Relaxed structures: R-3m PdCoO2(0001) on P213 RuSi(100)

10 cells of PdCoO2(0001) on 3 of RuSi(100), with [10-10] along [010]; the film is strained by +0.1% and −3.6% in the plane and +0.9% along its normal. The learned potential PET-MAD placed the film on the substrate, for up to three pairs of terminations. DFT then relaxed up to 6 Å on each side of the interface, with the rest of the substrate held and the rest of the film rigid, and the same atoms of each slab alone.

The strained slab of R-3m PdCoO2(0001) alone (20 Co, 40 O and 20 Pd atoms), relaxed in r2SCAN+rVV10:
80
Lattice="4.7012 0 0 0 14.1035 0 0 0 23.04" pbc="T T F"
Pd 3.019 0.386 6.569
Pd 0.668 1.796 6.569
Pd 3.019 3.207 6.569
Pd 0.668 4.617 6.569
Pd 3.019 6.027 6.569
Pd 0.668 7.438 6.569
Pd 3.019 8.848 6.569
Pd 0.668 10.258 6.569
Pd 3.019 11.669 6.569
Pd 0.668 13.079 6.569
O 2.988 0.382 8.628
O 0.637 1.793 8.628
O 2.987 3.203 8.628
O 0.637 4.613 8.628
O 2.987 6.024 8.628
O 0.637 7.434 8.628
O 2.987 8.844 8.628
O 0.637 10.255 8.628
O 2.987 11.665 8.628
O 0.637 13.075 8.628
Co 4.573 0.382 9.607
Co 2.222 1.793 9.607
Co 4.573 3.203 9.607
Co 2.222 4.613 9.607
Co 4.573 6.024 9.607
Co 2.222 7.434 9.607
Co 4.573 8.844 9.607
Co 2.222 10.255 9.608
Co 4.573 11.665 9.607
Co 2.222 13.075 9.607
O 1.457 0.382 10.592
O 3.808 1.793 10.592
O 1.458 3.203 10.592
O 3.808 4.613 10.592
O 1.458 6.024 10.592
O 3.808 7.434 10.592
O 1.457 8.844 10.592
O 3.808 10.255 10.592
O 1.458 11.665 10.592
O 3.808 13.075 10.592
Pd 1.454 0.383 12.595
Pd 3.804 1.793 12.595
Pd 1.454 3.203 12.595
Pd 3.804 4.614 12.595
Pd 1.454 6.024 12.595
Pd 3.804 7.434 12.595
Pd 1.454 8.845 12.595
Pd 3.804 10.255 12.595
Pd 1.454 11.665 12.595
Pd 3.804 13.076 12.595
O 1.448 0.384 14.558
O 3.798 1.795 14.558
O 1.448 3.205 14.558
O 3.798 4.615 14.558
O 1.448 6.026 14.558
O 3.798 7.436 14.558
O 1.448 8.847 14.558
O 3.798 10.257 14.558
O 1.448 11.667 14.558
O 3.798 13.077 14.558
Co 3.034 0.385 15.567
Co 0.683 1.795 15.567
Co 3.034 3.206 15.567
Co 0.683 4.616 15.567
Co 3.034 6.027 15.567
Co 0.683 7.437 15.567
Co 3.034 8.847 15.567
Co 0.683 10.257 15.567
Co 3.034 11.668 15.567
Co 0.683 13.078 15.567
O 4.615 0.386 16.456
O 2.264 1.796 16.456
O 4.615 3.207 16.456
O 2.264 4.617 16.456
O 4.615 6.027 16.456
O 2.264 7.438 16.456
O 4.615 8.848 16.456
O 2.264 10.258 16.456
O 4.615 11.669 16.456
O 2.264 13.079 16.456
